Relaxed structures: ZnS0.5Se0.25Te0.25/MgS on GaAs(001)

Each layer is strained to the substrate's lattice, and an alloy is one quasirandom cell.

Bulk ZnS0.5Se0.25Te0.25, strained in its (001) plane (8 S, 4 Se, 4 Te and 16 Zn atoms), relaxed in r2SCAN+rVV10:
32
Lattice="7.9917 0 0 0 7.9917 0 0 0 11.1331" pbc="T T T"
Zn 7.906 3.803 0.605
Zn 4.096 3.905 0.685
Zn 3.914 0.091 0.839
Zn 0.065 0.164 0.755
Se 6.022 0.068 2.146
S 1.955 0.086 2.158
Se 6.035 3.931 2.164
Te 1.97 3.952 2.151
Zn 6.155 6.008 3.488
Zn 1.839 6.168 3.497
Zn 1.988 1.868 3.681
Zn 6.001 1.985 3.672
S 0.003 1.968 4.937
S 3.99 1.954 4.935
S 0.006 6.032 4.945
Te 3.993 6.018 4.933
Zn 0.065 3.976 6.18
Zn 0.001 0.027 6.257
Zn 3.92 3.822 6.316
Zn 4.006 0.152 6.406
S 1.963 0.065 7.593
S 6.039 0.083 7.578
S 1.955 3.917 7.591
Se 6.027 3.933 7.59
Zn 1.988 5.983 8.737
Zn 6.005 6.086 8.779
Zn 6.074 1.919 9.03
Zn 1.919 1.987 8.988
S 0.006 1.943 10.366
Se 3.992 1.955 10.368
Te 0.007 6.018 10.39
Te 3.99 6.034 10.37

A superlattice of the two layers (24 Mg, 36 S, 6 Se, 6 Te and 24 Zn atoms), relaxed in r2SCAN:
96
Lattice="7.9917 0 0 0 7.9917 0 0 0 33.6339" pbc="T T T"
Zn 4.08 4.012 0.645
Zn 7.909 3.969 0.57
Zn 0.035 0.032 0.714
Zn 3.941 0.004 0.773
S 1.962 0.039 2.084
Se 6.016 0.024 2.116
Te 1.968 3.989 2.116
Se 6.027 3.972 2.118
Zn 6.147 6.002 3.49
Zn 1.846 6.178 3.492
Zn 1.985 1.855 3.586
Zn 6.002 1.986 3.59
S 3.986 1.945 4.867
S 0.006 1.962 4.874
S 0.008 6.029 4.93
Te 3.991 6.014 4.932
Zn 0.003 0.034 6.228
Zn 0.066 3.96 6.155
Zn 3.917 3.798 6.28
Zn 4.008 0.163 6.377
S 1.965 0.063 7.569
S 6.039 0.087 7.557
S 1.956 3.903 7.566
Se 6.024 3.918 7.564
Zn 1.991 5.974 8.72
Zn 6.002 6.08 8.751
Zn 6.074 1.915 9.026
Zn 1.918 1.976 8.971
S 0.011 1.932 10.355
Se 3.988 1.951 10.358
Te 0.007 6.011 10.369
Te 3.991 6.027 10.359
Zn 7.908 3.796 11.722
Zn 4.09 3.897 11.818
Zn 0.081 0.151 11.882
Zn 3.914 0.087 11.967
S 1.961 0.084 13.308
Se 6.029 0.071 13.263
Te 1.965 3.933 13.284
Se 6.037 3.916 13.283
Zn 6.154 6.006 14.587
Zn 1.843 6.15 14.631
Zn 6.004 1.974 14.805
Zn 1.994 1.871 14.851
S 4.01 1.961 16.113
S 7.982 1.964 16.117
Te 4.011 6.018 16.053
S 7.982 6.026 16.057
Mg 0.009 4.003 17.471
Mg 7.973 7.982 17.538
Mg 4.015 0.144 17.717
Mg 3.991 3.839 17.652
S 1.954 0.023 19.007
S 6.042 0.024 19.043
S 1.953 3.973 18.982
S 6.041 3.975 18.973
Mg 1.958 2.006 20.427
Mg 6.035 2.019 20.436
Mg 1.992 5.988 20.378
Mg 6.002 5.978 20.387
S 3.994 2.007 21.789
S 0.003 5.992 21.805
S 3.994 5.992 21.783
S 0.003 2.007 21.867
Mg 3.996 0.002 23.196
Mg 0.001 4.017 23.237
Mg 3.995 4.002 23.204
Mg 0 7.979 23.228
S 2.006 0.002 24.618
S 5.985 0.002 24.619
S 2.007 4.004 24.62
S 5.985 4.004 24.621
Mg 1.998 2.005 26.022
Mg 5.992 2.004 26.025
Mg 1.999 5.997 26.025
Mg 5.991 5.998 26.028
S 0.001 2.011 27.429
S 3.993 2.011 27.429
S 0.001 5.993 27.428
S 3.993 5.992 27.425
Mg 0.01 0.005 28.826
Mg 3.983 0.001 28.816
Mg 3.996 4.006 28.843
Mg 7.988 4.003 28.852
S 2.003 -0.001 30.236
S 5.986 -0.001 30.194
S 2.001 4.008 30.253
S 5.986 4.008 30.26
Mg 2.018 1.999 31.638
Mg 5.968 1.972 31.614
Mg 5.988 6.034 31.643
Mg 2 6.005 31.667
S 7.977 1.962 32.982
S 7.977 6.035 33.041
S 4.006 1.973 33.062
S 4.006 6.04 33.064
